Relaxed structures: Fm-3m Pt(100) on Pm-3m ZrRu(110)

6 cells of Pt(100) on 3 of ZrRu(110), with [011] along [1-11]; the film is strained by +1.3% and −4.5% in the plane and +2.2% along its normal. The learned potential PET-MAD placed the film on the substrate, for up to three pairs of terminations. DFT then relaxed up to 6 Å on each side of the interface, with the rest of the substrate held and the rest of the film rigid, and the same atoms of each slab alone.

The interface (Pt36Ru15Zr15), relaxed in r2SCAN+rVV10:
66
Lattice="3.2541 4.602 0 -6.5082 4.602 0 0 0 34.56" pbc="T T F"
Zr -6.502 4.602 6.566
Zr -3.248 4.602 6.566
Zr 0.007 4.602 6.566
Ru -1.62 2.298 6.814
Ru -4.874 6.9 6.814
Ru -1.62 6.9 6.814
Zr -3.248 2.301 8.882
Zr 0.006 2.301 8.882
Ru -4.882 4.6 8.901
Ru -1.628 4.6 8.901
Ru 1.627 4.6 8.901
Zr -3.248 6.904 8.882
Zr 0 0 11.22
Ru -1.627 2.301 11.22
Ru 1.627 2.301 11.22
Zr -3.254 4.602 11.22
Zr 0 4.602 11.22
Ru -1.627 6.903 11.22
Ru -4.881 4.634 13.478
Ru -1.629 4.571 13.479
Ru 1.626 4.603 13.524
Zr -3.254 6.947 13.502
Zr -0.001 6.86 13.502
Zr -0.001 2.302 13.563
Ru -1.628 6.904 15.605
Ru -1.869 2.206 15.814
Zr -3.256 4.602 15.773
Ru -4.641 7.001 15.813
Zr 0.083 0.177 15.907
Zr -0.085 4.429 15.907
Pt -0.001 2.304 17.813
Pt -0.52 6.191 17.939
Pt -2.738 7.62 17.939
Pt -2.107 3.884 18.02
Pt 1.626 4.606 17.973
Pt -4.404 5.326 18.02
Pt -1.896 1.913 19.997
Pt 1.892 2.696 19.996
Pt -4.077 3.456 20.045
Pt -2.435 5.754 20.045
Pt 0.262 0.389 20.08
Pt -0.265 4.22 20.08
Pt -0.002 2.305 22.059
Pt -2.182 3.822 22.066
Pt 1.625 4.606 22.073
Pt -4.33 5.39 22.066
Pt -0.542 6.142 22.067
Pt -2.716 7.671 22.067
Pt 0.269 0.387 24.074
Pt -1.9 1.921 24.074
Pt 1.896 2.688 24.074
Pt -4.07 3.455 24.074
Pt -0.273 4.222 24.074
Pt -2.443 5.756 24.074
Pt -0.001 2.305 26.077
Pt -2.171 3.839 26.077
Pt 1.626 4.606 26.077
Pt -4.34 5.373 26.077
Pt -0.544 6.14 26.077
Pt -2.713 7.674 26.077
Pt 0.27 0.388 28.034
Pt -1.899 1.922 28.034
Pt 1.898 2.689 28.034
Pt -4.068 3.456 28.034
Pt -0.272 4.223 28.034
Pt -2.441 5.756 28.034

The strained slab of Fm-3m Pt(100) alone (Pt36), relaxed in r2SCAN+rVV10:
36
Lattice="3.2541 4.602 0 -6.5082 4.602 0 0 0 23.04" pbc="T T F"
Pt -0.004 2.312 6.545
Pt -2.175 3.844 6.545
Pt 1.623 4.613 6.545
Pt -4.346 5.376 6.545
Pt -0.547 6.146 6.545
Pt -2.719 7.676 6.545
Pt 0.266 0.392 8.511
Pt -1.903 1.927 8.512
Pt 1.893 2.693 8.512
Pt -4.074 3.459 8.511
Pt -0.276 4.228 8.511
Pt -2.447 5.76 8.512
Pt -0.006 2.309 10.509
Pt -2.175 3.843 10.509
Pt 1.622 4.61 10.509
Pt -4.346 5.376 10.509
Pt -0.548 6.144 10.509
Pt -2.718 7.677 10.509
Pt 0.265 0.39 12.518
Pt -1.905 1.925 12.518
Pt 1.892 2.691 12.518
Pt -4.074 3.458 12.518
Pt -0.277 4.226 12.518
Pt -2.447 5.76 12.518
Pt -0.006 2.308 14.52
Pt -2.175 3.842 14.52
Pt 1.622 4.609 14.52
Pt -4.344 5.376 14.52
Pt -0.548 6.143 14.52
Pt -2.717 7.677 14.52
Pt 0.266 0.391 16.477
Pt -1.903 1.925 16.477
Pt 1.893 2.692 16.477
Pt -4.073 3.459 16.477
Pt -0.276 4.226 16.477
Pt -2.446 5.76 16.477
